Relaxed surfaces of SnGe9 (I-4)

Miller indices refer to the conventional cell with roughly a = 9.1 Å, c = 5.8 Å. A slab's termination, or an adsorbate's site, needn't be the most stable one. Unless it was free, the lattice is the bulk crystal's, which may come from another functional.

A (211) slab (36 Ge and 4 Sn atoms), relaxed in r2SCAN+rVV10 with the first 20 atoms held:
40
Lattice="7.0322 0 0 3.5107 10.1531 0 0 0 25.1364" pbc="T T F"
Ge 2.37 0.017 10.462
Ge 5.841 2.001 10.487
Ge 2.363 4.055 10.506
Sn 5.858 6.089 10.477
Ge 9.349 8.132 10.455
Ge 3.529 10.135 11.177
Ge 3.516 2.029 11.306
Ge 7.091 3.944 11.328
Ge 3.394 6.113 11.355
Ge 7.073 8.23 11.365
Sn 0 0 13.793
Ge 3.491 2.042 13.771
Ge 7.055 4.08 13.777
Ge 3.493 6.065 13.802
Ge 7.048 8.119 13.821
Ge 4.702 4.045 14.492
Ge 8.201 6.092 14.622
Ge 4.743 8.007 14.644
Ge 4.567 0.023 14.671
Ge 1.215 2.141 14.681
Ge 4.629 3.906 6.68
Ge 8.23 10.088 6.733
Ge 8.2 6.06 7.544
Sn 1.061 1.936 7.628
Ge 4.689 7.968 7.649
Ge 5.796 5.826 7.758
Ge 5.514 1.958 7.986
Ge 2.517 4.095 8.005
Ge 9.303 8.191 7.967
Ge 6.064 9.951 7.973
Ge 1.306 2.182 17.145
Ge 8.562 6.138 17.118
Ge 4.765 8.208 17.119
Sn 4.8 3.926 17.172
Ge 8.58 10.149 17.186
Ge 2.643 0.101 17.291
Ge 6.142 6.2 17.347
Ge 6.148 1.916 18.318
Ge 2.379 4.115 18.291
Ge 9.551 8.126 18.267

A (110) slab (36 Ge and 4 Sn atoms), relaxed in r2SCAN+rVV10:
40
Lattice="5.7461 0 0 0 12.837 0 0 0 27.117" pbc="T T F"
Sn 0.56 12.24 7.059
Ge 0.112 3.96 8.085
Ge 1.209 1.72 8.331
Ge 2.511 10.479 8.327
Ge 3.258 8.103 8.538
Ge 4.406 12.012 8.988
Ge 1.521 6.03 9.065
Ge 3.229 1.314 9.589
Ge 5.523 7.71 9.767
Ge 4.537 3.37 10.228
Ge 1.361 9.552 10.379
Ge 2.897 5.152 10.965
Ge 0.048 11.552 10.957
Ge 1.456 0.726 11.363
Ge 4.238 7.023 11.736
Ge 0.106 2.621 12.202
Ge 2.84 8.954 12.287
Ge 4.396 10.805 12.824
Ge 1.632 4.388 12.924
Sn 2.956 0.055 13.435
Sn 0.083 6.363 13.682
Ge 4.505 2.031 14.193
Ge 1.523 8.45 14.293
Ge 5.713 10.301 14.83
Ge 2.979 3.797 14.915
Ge 1.365 12.233 15.381
Ge 4.329 5.693 15.754
Ge 0.024 1.267 16.152
Ge 2.921 7.704 16.16
Ge 4.234 9.704 16.738
Ge 1.664 3.049 16.889
Ge 2.65 11.545 17.35
Ge 0.356 5.104 17.528
Ge 4.394 0.388 18.052
Ge 1.533 7.243 18.129
Ge 0.385 11.152 18.579
Ge 4.082 4.698 18.786
Ge 5.384 8.776 18.79
Ge 2.986 2.459 19.032
Sn 3.433 7.015 20.058

A (211) slab (36 Ge and 4 Sn atoms), relaxed in r2SCAN+rVV10 with the first 10 atoms held:
40
Lattice="7.0322 0 0 3.5107 10.1531 0 0 0 27.5317" pbc="T T F"
Ge 2.37 0.017 12.867
Ge 5.841 2.001 12.892
Ge 2.363 4.055 12.911
Sn 5.858 6.089 12.883
Ge 9.349 8.132 12.861
Ge 3.529 10.135 13.582
Ge 3.516 2.029 13.712
Ge 7.091 3.944 13.734
Ge 3.394 6.113 13.761
Ge 7.073 8.23 13.771
Ge 5.637 1.921 7.943
Ge 8.403 6.012 9.077
Sn 1.161 1.953 9.284
Ge 4.71 3.835 9.576
Ge 8.328 10.093 9.572
Ge 6.126 5.824 10.118
Ge 4.799 7.856 10.069
Ge 2.361 4.114 10.37
Ge 9.381 7.942 10.358
Ge 5.96 10 10.359
Ge 5.88 1.901 10.574
Ge 3.491 2.048 16.148
Ge 6.987 4.094 16.238
Ge 3.48 6.015 16.178
Ge 7.021 8.094 16.215
Sn 10.494 10.118 16.262
Ge 1.222 2.135 17.044
Ge 8.217 6.102 17.035
Ge 4.606 4.036 17.099
Ge 4.701 7.925 17.103
Ge 4.441 0.018 17.174
Ge 1.809 2.048 19.432
Ge 3.172 4.155 19.493
Ge 8.564 6.084 19.5
Ge 5.499 7.693 19.534
Ge 3.066 8.102 19.532
Ge 6.646 10.049 19.497
Ge 5.54 0.214 19.697
Sn 5.786 4.537 19.722
Ge 6.742 2.109 20.772

A (101) slab (54 Ge and 6 Sn atoms), relaxed in r2SCAN+rVV10 with the first 24 atoms held:
60
Lattice="7.0322 0 0 -2.3476 13.867 0 0 0 28.8452" pbc="T T F"
Ge 0.058 4.642 11.995
Ge -1.115 11.576 11.995
Sn 0 0 12.274
Sn -1.174 6.934 12.274
Ge 3.394 6.534 13.056
Ge 2.22 13.468 13.056
Ge 3.491 1.804 13.231
Ge 2.317 8.738 13.231
Ge 1.215 1.455 14.077
Ge 0.041 8.389 14.077
Ge 0.022 3.591 14.211
Ge -1.151 10.525 14.211
Ge 4.702 3.219 14.822
Ge 3.529 10.152 14.822
Ge 3.493 5.322 15.182
Ge 2.319 12.256 15.182
Ge 1.168 4.954 15.915
Ge -0.005 11.888 15.915
Ge 1.189 0.183 16.181
Ge 0.016 7.117 16.181
Ge 4.743 6.626 16.85
Ge 3.569 13.559 16.85
Sn 4.685 1.984 17.129
Sn 3.511 8.917 17.129
Ge 2.042 9.772 7.148
Sn 1.622 4.21 7.439
Sn -0.073 11.357 7.848
Ge 4.787 6.829 8.007
Ge 4.186 11.214 8.127
Ge -0.72 4.924 8.519
Ge 3.398 13.44 8.814
Ge 2.537 6.254 9.111
Ge 0.963 13.506 9.102
Ge 2.239 1.94 9.185
Ge 1.334 8.483 9.265
Ge -1.073 8.06 9.867
Ge -0.022 1.307 9.968
Ge 5.742 3.372 10.329
Ge 4.72 10.172 10.365
Ge 2.357 9.858 11.05
Ge 3.43 2.981 11.086
Ge 2.354 5.173 11.318
Ge 1.189 12.084 11.279
Ge 1.074 8.437 17.898
Ge 2.169 1.51 18.051
Ge 0.17 10.734 18.081
Ge 1.059 3.812 18.189
Ge 4.928 10.404 18.86
Ge 5.766 3.444 19.05
Ge 3.734 12.492 19.044
Ge 4.655 5.699 19.159
Ge 2.189 5.676 19.408
Ge 1.506 11.766 19.897
Ge 0.434 0.429 20.132
Ge 0.894 7.625 20.242
Ge 2.957 0.302 20.268
Ge 4.174 8.886 20.559
Ge 5.564 1.84 20.948
Ge 5.601 6.941 21.136
Ge 2.013 9.636 21.451

A (100) slab (27 Ge and 3 Sn atoms), relaxed in r2SCAN+rVV10 with the first 10 atoms held:
30
Lattice="5.7461 0 0 0 9.0771 0 0 0 26.9879" pbc="T T F"
Ge 1.437 0 11.679
Sn 2.873 4.539 11.679
Ge 4.403 2.643 12.633
Ge 5.741 7.296 12.586
Ge 2.879 0.908 13.46
Ge 1.343 5.493 13.574
Ge 4.216 8.122 14.321
Ge 0.006 3.631 14.436
Ge 1.53 1.896 15.262
Ge 2.867 6.32 15.309
Ge 3.696 4.927 7.007
Sn 1.086 0.267 7.609
Ge 1.828 6.695 7.973
Ge 2.836 2.659 8.085
Ge 5.566 5.349 8.781
Ge 4.412 0.874 8.924
Ge 1.287 3.554 9.797
Ge 2.892 8.155 9.84
Ge 4.431 6.411 10.707
Ge 5.72 1.761 10.805
Ge 4.329 4.558 16.18
Sn 5.742 0.009 16.263
Ge 2.851 2.842 17.121
Ge 1.533 7.094 17.268
Ge 5.5 5.516 18.114
Ge 4.208 1.041 18.208
Ge 1.566 3.967 19.011
Ge 0.707 1.616 19.12
Ge 2.383 8.677 19.179
Ge 3.207 6.201 19.285

A (121) slab (72 Ge and 8 Sn atoms), relaxed in r2SCAN+rVV10 with the first 28 atoms held:
80
Lattice="10.743 0 0 4.5961 13.2921 0 0 0 27.542" pbc="T T F"
Ge 4.603 0.887 11.625
Ge 6.901 7.533 11.625
Ge 4.599 3.348 11.763
Ge 6.897 9.994 11.763
Ge 2.31 4.034 12.301
Ge 4.608 10.68 12.301
Sn 0 0 12.454
Sn 2.298 6.646 12.454
Ge 8.323 0.856 12.961
Ge 10.621 7.502 12.961
Ge 8.436 3.305 13.139
Ge 10.734 9.951 13.139
Ge 6.155 4.132 13.497
Ge 8.453 10.778 13.497
Ge 6.168 6.567 13.771
Ge 8.466 13.213 13.771
Ge 1.625 0.723 14.373
Ge 3.923 7.369 14.373
Ge 1.508 3.172 14.459
Ge 3.806 9.818 14.459
Ge 9.975 3.986 14.941
Ge 12.273 10.632 14.941
Ge 9.97 6.447 15.078
Ge 12.268 13.093 15.078
Ge 5.383 0.487 15.616
Ge 7.681 7.133 15.616
Sn 5.371 3.099 15.77
Sn 7.67 9.745 15.77
Ge 10.732 12.839 7.325
Ge 4.053 3.581 7.442
Ge 6.977 7.607 7.743
Ge 14.428 10.722 7.994
Ge 4.444 1.158 8.127
Ge 6.036 9.802 8.377
Sn 7.735 3.622 8.637
Ge 2.041 4.435 8.697
Ge 11.977 6.769 8.797
Ge 9.579 7.838 8.854
Sn 10.117 10.536 8.902
Ge 14.405 13.045 8.856
Ge 7.579 0.879 8.982
Ge 5.201 4.364 9.583
Ge 5.457 6.868 9.707
Ge 7.657 11.057 9.68
Ge 3.001 0.199 9.826
Ge 0.729 1.016 10.129
Ge 3.1 7.743 10.121
Ge 13.839 10.199 10.43
Ge 11.433 3.446 10.509
Ge 9.11 4.247 10.917
Ge 9.203 6.74 11.112
Ge 11.565 10.914 11.06
Ge 6.876 0.061 11.192
Ge 5.226 10.547 16.271
Ge 2.907 3.897 16.382
Ge 5.354 12.981 16.414
Ge 3.104 6.402 16.463
Ge 11.56 7.224 16.81
Ge 9.227 0.513 16.889
Ge 9.213 2.969 17.064
Ge 11.679 9.683 17.144
Ge 7.054 3.964 17.68
Ge 9.413 10.478 17.65
Ge 9.195 12.921 17.771
Ge 6.971 6.43 17.907
Ge 4.582 7.161 18.321
Ge 10.964 3.911 18.445
Ge 6.81 13.217 18.379
Ge 2.185 2.497 18.525
Ge 4.573 9.719 18.485
Sn 12.521 12.572 18.845
Ge 5.801 2.676 19.273
Sn 11.15 6.394 19.322
Ge 7.943 9.475 19.289
Ge 12.939 9.985 19.314
Ge 3.785 4.045 19.552
Ge 5.719 0.311 19.976
Ge 8.343 7.097 19.951
Ge 6.199 11.064 20.007
Ge 3.145 6.285 20.294

A (001) slab (72 Ge and 8 Sn atoms), relaxed in r2SCAN+rVV10 with the first 30 atoms held:
80
Lattice="9.0771 0 0 0 18.1542 0 0 0 25.7722" pbc="T T F"
Ge 2.758 0.908 11.444
Sn 4.539 4.539 11.45
Ge 6.32 8.169 11.444
Ge 2.758 9.985 11.444
Sn 4.539 13.616 11.45
Ge 6.32 17.246 11.444
Ge 8.169 2.758 11.455
Ge 0.908 6.32 11.455
Ge 8.169 11.835 11.455
Ge 0.908 15.397 11.455
Ge 0.955 1.896 12.793
Ge 8.122 7.181 12.793
Ge 0.955 10.973 12.793
Ge 8.122 16.259 12.793
Ge 4.539 0 12.886
Ge 4.539 9.077 12.886
Ge 6.434 3.584 12.98
Ge 2.643 5.493 12.98
Ge 6.434 12.661 12.98
Ge 2.643 14.571 12.98
Sn 0 0 14.323
Ge 5.446 1.781 14.328
Ge 1.781 3.631 14.317
Ge 7.296 5.446 14.317
Ge 3.631 7.296 14.328
Sn 0 9.077 14.323
Ge 5.446 10.858 14.328
Ge 1.781 12.708 14.317
Ge 7.296 14.523 14.317
Ge 3.631 16.373 14.328
Ge 3.431 5.039 7.145
Ge 5.906 13.236 7.237
Ge 5.293 17.344 7.467
Ge 5.586 3.854 7.927
Ge 3.5 13.881 7.952
Sn 0.315 9.616 8.1
Sn 8.737 17.55 8.105
Ge 7.341 5.545 8.323
Ge 1.595 12.336 8.5
Ge 7.48 14.903 8.547
Ge 5.42 1.488 8.574
Ge 3.44 16.266 8.65
Ge 2.014 3.993 8.82
Ge 3.439 6.729 8.931
Ge 5.764 11.47 8.918
Ge 3.627 2.575 9.939
Ge 5.635 6.425 9.908
Ge 3.565 11.669 9.914
Ge 5.553 15.539 9.935
Ge 7.332 0.852 10.03
Ge 8.982 4.581 9.974
Ge 1.73 8.195 10.002
Ge 7.41 9.974 9.998
Ge 0.005 13.617 9.99
Ge 1.657 17.259 10.032
Ge 7.141 0.975 15.833
Ge 3.629 2.884 15.791
Ge 0.046 4.616 15.776
Ge 5.384 6.278 15.773
Ge 1.902 8.069 15.805
Ge 7.146 10.012 15.823
Ge 3.671 11.852 15.764
Ge 9.009 13.508 15.784
Ge 5.444 15.282 15.765
Ge 1.927 17.159 15.841
Ge 2.156 1.193 16.862
Ge 6.876 16.969 16.905
Ge 8.643 2.498 16.97
Ge 0.426 15.636 16.994
Ge 6.356 8.13 17.175
Ge 2.729 10.024 17.188
Ge 1.22 6.229 17.292
Ge 7.742 11.959 17.293
Sn 5.071 13.294 17.641
Sn 3.868 4.968 17.725
Ge 0.275 10.065 17.805
Ge 4.069 8.174 18.244
Ge 8.532 7.768 18.525
Ge 8.499 17.04 18.709
Ge 0.628 1.223 18.769

A (210) slab (54 Ge and 6 Sn atoms), relaxed in r2SCAN+rVV10:
60
Lattice="5.7461 0 0 0 20.297 0 0 0 24.6142" pbc="T T F"
Ge 4.263 20.282 6.66
Ge 4.626 3.9 6.921
Ge 4.606 8.269 6.935
Ge 4.313 12.196 7.03
Ge 4.377 16.223 6.985
Sn 3.259 6.077 7.639
Ge 3.202 18.284 7.64
Ge 3.235 1.988 7.658
Ge 3.212 10.134 7.756
Ge 3.149 14.234 7.818
Sn 5.535 0.034 9.084
Ge 1.145 14.189 9.121
Ge 5.63 4.07 9.24
Ge 5.632 12.072 9.162
Ge 5.614 16.288 9.165
Ge 1.392 18.217 9.242
Ge 1.414 2.125 9.276
Ge 5.605 8.118 9.266
Ge 1.346 10.099 9.308
Ge 1.268 6.096 9.357
Ge 4.314 12.065 11.233
Sn 2.806 14.209 11.213
Ge 4.285 16.375 11.233
Ge 4.116 0.018 11.305
Ge 4.208 4.042 11.267
Ge 2.766 6.043 11.327
Ge 4.142 8.089 11.256
Ge 2.792 10.14 11.327
Ge 2.738 18.294 11.322
Ge 2.739 2.05 11.36
Ge 1.243 2.011 13.309
Ge 5.611 4.033 13.292
Ge 5.665 12.187 13.287
Ge 5.639 16.284 13.288
Ge 1.335 18.285 13.347
Ge 5.612 20.277 13.254
Ge 1.412 5.952 13.381
Sn 5.679 8.118 13.401
Ge 1.441 10.262 13.381
Ge 1.269 14.238 13.358
Ge 4.219 12.228 15.306
Ge 2.732 14.209 15.348
Ge 4.141 16.231 15.257
Ge 4.287 20.202 15.338
Ge 4.265 4.11 15.372
Ge 2.741 6.039 15.449
Ge 2.757 18.257 15.375
Sn 2.662 1.995 15.53
Ge 4.018 8.138 15.493
Ge 2.759 10.255 15.452
Ge 0.276 8.093 16.796
Ge 0.339 12.193 16.859
Ge 0.362 0.042 16.956
Ge 0.329 4.043 16.974
Sn 0.386 16.25 16.975
Ge 1.503 6.104 17.629
Ge 1.44 10.131 17.584
Ge 1.733 14.058 17.679
Ge 1.753 18.427 17.693
Ge 1.39 2.045 17.954

A (310) slab (72 Ge and 8 Sn atoms), relaxed in r2SCAN+rVV10:
80
Lattice="5.7461 0 0 0 28.7043 0 0 0 25.7617" pbc="T T F"
Ge 4.221 20.639 7.507
Ge 3.591 25.064 7.503
Ge 0.647 8.956 7.598
Ge 1.88 2.251 7.799
Ge 4.532 16.585 7.898
Ge 1.068 6.561 8.2
Ge 2.981 22.758 8.163
Ge 0.409 4.214 8.439
Ge 4.414 11.962 8.409
Ge 3.161 18.616 8.445
Sn 0.558 0.071 8.768
Sn 3.258 14.376 8.793
Ge 1.708 26.328 8.876
Ge 2.665 10.129 8.985
Ge 5.457 24.866 9.225
Ge 4.473 8.366 9.337
Ge 0.919 22.72 9.37
Ge 3.032 6.366 9.723
Ge 5.494 20.573 9.692
Ge 4.301 4.286 10.024
Ge 1.294 18.673 10.009
Ge 2.865 2.242 10.166
Ge 5.614 16.648 10.18
Ge 1.206 14.557 10.44
Ge 4.288 0.216 10.563
Ge 5.579 12.486 10.653
Ge 2.805 26.984 11.019
Ge 1.529 10.68 11.109
Sn 2.67 23.016 11.431
Ge 4.314 25.094 11.357
Sn 0.017 8.621 11.583
Ge 4.18 20.878 11.733
Ge 1.632 6.552 11.766
Ge 0.101 4.608 11.945
Ge 2.704 18.933 12.031
Ge 1.37 2.516 12.112
Ge 4.109 16.894 12.128
Ge 2.778 14.824 12.375
Ge 5.702 0.544 12.583
Ge 4.286 12.866 12.744
Ge 1.412 27.32 13.018
Ge 2.829 10.938 13.178
Ge 5.651 25.362 13.387
Ge 4.243 8.966 13.649
Ge 1.236 23.292 13.633
Ge 5.577 21.253 13.731
Ge 2.974 6.874 13.817
Ge 4.505 4.929 13.996
Ge 1.307 19.308 14.029
Sn 2.89 2.861 14.179
Sn 5.543 17.17 14.331
Ge 1.44 15.092 14.404
Ge 4.402 0.801 14.653
Ge 5.678 13.202 14.743
Ge 2.706 27.7 15.109
Ge 1.415 11.266 15.199
Ge 4.079 25.629 15.321
Ge 5.738 9.24 15.596
Ge 2.741 23.538 15.581
Ge 1.428 7.195 15.738
Ge 4.167 21.513 15.753
Ge 0.159 5.116 16.039
Ge 2.621 19.613 16.069
Ge 1.6 3.116 16.425
Ge 3.792 17.466 16.392
Ge 2.584 15.32 16.537
Ge 5.538 1.353 16.777
Ge 4.581 13.858 16.885
Sn 3.431 11.41 16.994
Sn 0.385 25.81 16.968
Ge 3.282 7.267 17.322
Ge 0.288 21.57 17.316
Ge 1.541 28.224 17.352
Ge 3.941 4.92 17.562
Ge 0.108 17.428 17.599
Ge 1.659 23.601 17.863
Ge 4.753 9.231 17.963
Ge 3.52 2.525 18.164
Ge 0.718 15.122 18.259
Ge 1.348 19.547 18.255

A (301) slab (72 Ge and 8 Sn atoms), relaxed in r2SCAN+rVV10 with the first 30 atoms held:
80
Lattice="10.7465 0 0 3.0794 16.4557 0 0 0 24.9889" pbc="T T F"
Ge 1.54 5.724 10.721
Ge 8.453 13.952 10.721
Ge 0.752 3.393 10.852
Ge 7.665 11.62 10.852
Ge 5.438 4.625 11.258
Ge 12.351 12.853 11.258
Sn 4.609 2.147 11.391
Sn 11.522 10.375 11.391
Ge 9.194 3.23 11.678
Ge 5.36 11.458 11.678
Ge 8.456 0.898 11.923
Ge 4.623 9.126 11.923
Ge 2.178 2.068 12.355
Ge 9.091 10.296 12.355
Ge 8.44 7.938 12.494
Ge 4.607 16.166 12.494
Ge 6.233 0.813 12.948
Ge 2.4 9.041 12.948
Ge 1.561 6.736 12.969
Ge 8.474 14.963 12.969
Ge 6.148 7.872 13.398
Ge 13.061 16.099 13.398
Ge 5.361 5.54 13.53
Ge 12.273 13.768 13.53
Ge 10.047 6.772 13.936
Ge 6.214 15 13.936
Sn 9.217 4.295 14.068
Sn 5.384 12.522 14.068
Ge 3.056 5.378 14.355
Ge 9.969 13.605 14.355
Ge 6.163 12.907 7.274
Ge 11.705 13.017 7.511
Ge 4.586 4.497 7.695
Ge 7.086 3.773 7.934
Ge 3.532 12.131 8.022
Ge 10.275 11.135 8.192
Ge 0.672 2.962 8.295
Ge 3.144 2.719 8.371
Ge 7.737 11.114 8.396
Ge 3.008 9.837 8.71
Ge 6.709 1.551 8.779
Ge 4.439 0.731 8.904
Ge 10.814 6.669 8.91
Sn 7.076 8.607 9.037
Ge 11.447 9.112 8.966
Sn 0.111 0.498 9.074
Ge 6.819 14.78 9.071
Ge 4.526 8.139 9.641
Ge 11.412 16.377 9.641
Ge 10.796 13.963 9.735
Ge 3.852 5.717 9.756
Ge 7.656 4.563 10.244
Ge 8.688 6.849 10.219
Ge 4.7 15.117 10.262
Ge 3.821 12.837 10.368
Ge 2.366 3.045 14.588
Ge 9.387 11.154 14.675
Ge 2.936 12.398 15.045
Ge 6.8 4.391 15.129
Ge 6.019 2.009 15.196
Ge 2.114 10.02 15.238
Ge 7.077 11.003 15.596
Ge 10.039 0.89 15.698
Ge 6.151 8.738 15.717
Ge 10.961 3.298 15.753
Ge 7.649 0.432 16.085
Ge 6.175 16.336 16.13
Ge 3.754 8.441 16.173
Ge 10.084 7.351 16.322
Ge 3.838 2.204 16.397
Ge 10.679 9.918 16.52
Ge 3.881 15.542 16.487
Ge 7.562 6.914 16.656
Ge 7.642 14.574 16.833
Sn 3.323 5.976 16.977
Ge 6.067 12.694 16.978
Sn 10.303 14.378 16.967
Ge 3.549 13.278 17.351
Ge 6.068 5.109 17.486
Ge 11.292 5.316 17.552

A (231) slab (45 Ge and 5 Sn atoms), relaxed in r2SCAN+rVV10 with the first 18 atoms held:
50
Lattice="7.0322 0 0 -1.1631 14.5983 0 0 0 25.3648" pbc="T T F"
Ge 4.715 6.011 10.864
Ge 5.986 10.695 10.96
Sn 3.521 9.888 11.306
Ge 4.637 14.474 11.307
Ge 2.332 13.774 11.752
Ge 4.69 3.766 11.882
Ge 2.365 3.01 12.2
Ge 3.504 7.503 12.383
Ge 1.151 6.868 12.713
Ge 2.307 11.589 12.879
Ge 0.031 10.721 13.17
Ge 2.465 0.807 13.266
Sn 0 0 13.612
Ge 1.115 4.587 13.613
Ge 5.843 3.886 14.058
Ge 0.005 8.477 14.188
Ge 4.713 7.721 14.506
Ge 5.851 12.214 14.689
Ge 5.425 4.588 7.212
Ge 5.699 9.663 7.27
Ge 4.931 12.177 7.628
Ge 3.916 8.274 8.107
Ge 2.409 1.371 8.342
Ge 4.509 2.707 8.531
Ge 3.628 5.839 8.599
Ge 2.753 11.986 8.642
Sn 0.902 5.113 8.733
Ge 2.126 9.677 8.988
Ge -0.22 9.008 9.425
Ge 1.225 13.724 9.533
Ge 5.896 12.892 9.832
Ge 1.255 2.815 10.003
Ge 5.94 2.141 10.424
Ge -0.019 6.822 10.536
Ge 3.491 11.589 15.036
Ge 5.712 1.712 15.175
Ge 3.445 0.824 15.528
Ge 4.808 5.528 15.631
Sn 2.307 4.516 15.999
Ge 3.636 9.332 16.009
Ge 1.266 8.628 16.338
Ge 2.635 13.25 16.642
Ge 0.03 12.573 16.896
Ge 0.146 1.072 16.987
Ge 0.656 6.347 16.983
Ge 2.356 2.155 17.343
Ge -0.303 10.18 17.377
Ge 5.552 6.009 18.007
Ge 5.039 13.721 18.151
Sn 4.771 8.729 18.391

A (132) slab (54 Ge and 6 Sn atoms), relaxed in r2SCAN+rVV10 with the first 20 atoms held:
60
Lattice="7.0322 0 0 -2.3369 16.5775 0 0 0 24.6582" pbc="T T F"
Ge 1.115 4.168 11.201
Ge 5.843 3.345 11.313
Ge 1.151 6.617 11.336
Ge 3.504 7.332 11.3
Sn 3.521 9.948 11.317
Ge -1.046 10.826 11.34
Ge -1.145 13.273 11.29
Ge 1.179 14.092 11.317
Ge 1.205 16.557 11.329
Ge 5.818 0.89 11.426
Ge 4.637 14.116 13.232
Ge 2.33 0.702 13.331
Sn 2.348 3.319 13.348
Ge 4.713 6.643 13.321
Ge 0.005 7.463 13.348
Ge 2.332 13.293 13.344
Ge 4.812 4.196 13.37
Ge 0.031 9.928 13.359
Ge 4.673 16.565 13.367
Ge 2.307 10.838 13.457
Ge 5.955 0.77 6.648
Ge 1.357 3.763 6.888
Ge 3.948 7.326 6.919
Ge -1.333 13.488 6.858
Sn 1.554 6.316 7.592
Ge 6.179 2.985 7.693
Ge 3.745 9.681 7.656
Ge -1.403 11.153 7.682
Ge 0.874 14.258 7.722
Ge 1.541 16.55 7.697
Sn 6.889 0.078 9.142
Ge 2.334 3.418 9.201
Ge 2.244 10.791 9.167
Ge 4.777 13.938 9.187
Ge 2.386 0.942 9.343
Ge 4.697 4.126 9.275
Ge 4.674 6.607 9.25
Ge -0.051 7.472 9.335
Ge -0.028 9.937 9.292
Ge 2.395 13.221 9.298
Ge 3.461 7.478 15.29
Ge 3.514 0.035 15.392
Ge 5.835 0.857 15.357
Ge 5.849 3.334 15.439
Ge 1.12 6.697 15.423
Ge 3.477 9.93 15.429
Ge -1.199 10.672 15.379
Ge 1.282 14.165 15.395
Ge 1.098 4.228 15.501
Sn -1.237 13.322 15.484
Ge 2.669 3.038 16.883
Ge 0.427 9.708 16.904
Ge 2.792 13.057 16.93
Ge -2.036 16.315 16.911
Sn 5.07 6.365 17.038
Ge 2.473 0.691 17.578
Ge 2.562 10.695 17.649
Ge 4.855 3.798 17.72
Ge 0.397 7.399 17.752
Ge 4.794 14.081 17.914

A (321) slab (45 Ge and 5 Sn atoms), relaxed in r2SCAN+rVV10 with the first 18 atoms held:
50
Lattice="7.0322 0 0 1.1631 14.5983 0 0 0 26.1882" pbc="T T F"
Ge 2.342 0.944 11.175
Ge 5.827 11.405 11.267
Ge 7.039 13.519 11.514
Sn 2.337 9.421 11.752
Ge 3.552 11.707 12.13
Ge 5.874 7.446 12.242
Ge 6.904 9.643 12.601
Ge 2.319 5.442 12.689
Ge 5.881 3.503 13.116
Ge 3.569 7.525 13.068
Ge 7.027 5.655 13.481
Ge 2.317 1.517 13.573
Ge 3.529 3.632 13.82
Sn 7.021 14.132 14.058
Ge 7.073 1.82 14.436
Ge 3.526 12.157 14.547
Ge 4.557 14.354 14.907
Ge 7.004 10.152 14.995
Ge 4.958 12.75 7.258
Sn 0.543 0.981 7.509
Ge 6.421 14.483 8.294
Ge 2.673 13.088 8.368
Ge 1.421 10.976 8.581
Ge 1.141 6.589 8.655
Ge 5.974 11.05 8.789
Ge 4.836 8.878 9.01
Sn 4.643 4.635 9.132
Ge 2.387 8.784 9.119
Ge 1.116 2.592 9.806
Ge 5.991 6.885 9.817
Ge 2.19 4.878 10.18
Ge 4.67 0.817 10.443
Ge 5.901 2.914 10.741
Ge 2.369 13.376 10.832
Ge 1.201 12.255 15.34
Ge 3.47 8.245 15.419
Ge 4.699 10.335 15.742
Ge 7.186 6.241 16.031
Sn 3.308 4.245 16.45
Ge 4.787 6.438 16.385
Ge 1.236 8.571 16.432
Ge 7.039 2.231 16.907
Ge 4.625 2.131 17.305
Ge 4.607 14.572 17.422
Ge 0.992 0.056 17.642
Ge 0.954 4.499 17.717
Ge 7.977 12.487 17.802
Ge 4.034 11.166 17.914
Ge 1.877 10.168 18.568
Ge 5.631 12.828 18.914

A (112) slab (72 Ge and 8 Sn atoms), relaxed in r2SCAN+rVV10 with the first 30 atoms held:
80
Lattice="12.837 0 0 0 14.0643 0 0 0 24.8402" pbc="T T F"
Ge 10.245 0.022 10.801
Ge 7.084 3.394 10.758
Ge 10.245 7.055 10.801
Ge 7.084 10.426 10.758
Ge 3.209 2.342 11.331
Sn 6.418 5.858 11.331
Ge 3.209 9.374 11.331
Sn 6.418 12.891 11.331
Ge 12.172 1.215 11.733
Ge 12.172 8.247 11.733
Ge 2.592 4.667 11.87
Ge 2.592 11.699 11.87
Ge 11.529 3.491 12.385
Ge 11.529 10.523 12.385
Ge 8.434 0.058 12.456
Ge 8.434 7.091 12.456
Ge 7.727 2.363 12.889
Ge 7.727 9.395 12.889
Ge 4.403 5.876 12.999
Ge 4.403 12.908 12.999
Ge 3.827 1.196 13.424
Ge 0.665 4.567 13.38
Ge 3.827 8.228 13.424
Ge 0.665 11.6 13.38
Sn 0 0 13.953
Ge 9.628 3.516 13.953
Sn 0 7.032 13.953
Ge 9.628 10.548 13.953
Ge 5.753 2.388 14.356
Ge 5.753 9.421 14.356
Ge 7.621 4.537 7.399
Ge 5.12 3.633 7.562
Ge 7.973 13.056 7.716
Ge 1.026 1.942 7.796
Ge 3.682 10.389 7.774
Ge 1.185 9.548 7.853
Ge 11.895 0.415 8.062
Ge 7.95 6.727 8.393
Ge 9.498 0.865 8.611
Ge 9.832 8.333 8.553
Ge 4.137 5.492 8.72
Sn 12.744 11.901 8.651
Ge 4.022 12.574 8.706
Sn 0.15 4.183 8.964
Ge 5.954 14.045 9.003
Ge 8.94 3.329 9.131
Ge 5.7 7.281 9.105
Ge 8.865 10.75 9.112
Ge 5.147 2.297 9.702
Ge 5.027 9.557 9.724
Ge 1.967 5.953 9.793
Ge 1.945 13.03 9.885
Ge 1.262 8.382 10.134
Ge 1.279 1.328 10.249
Ge 10.748 4.634 10.294
Ge 10.747 11.711 10.391
Ge 9.086 5.868 14.45
Ge 9.025 12.94 14.563
Ge 5.136 4.659 14.988
Ge 1.971 1.34 15.111
Ge 2.123 8.051 15.134
Ge 5.166 11.741 15.088
Ge 1.398 10.355 15.482
Ge 1.076 3.668 15.632
Ge 10.715 0.331 15.702
Ge 10.961 6.757 15.778
Ge 6.923 13.315 15.766
Ge 7.26 5.429 16.052
Ge 2.97 12.094 16.109
Ge 10.322 2.79 16.199
Ge 3.039 5.109 16.152
Ge 10.078 9.223 16.198
Ge 12.01 10.734 16.335
Sn 5.709 7.626 16.435
Ge 7.931 3.08 16.799
Ge 12.401 13.089 16.845
Sn 5.807 1.394 16.935
Ge 11.952 4.561 17.14
Ge 2.004 14.005 17.245
Ge 3.11 7.243 17.328
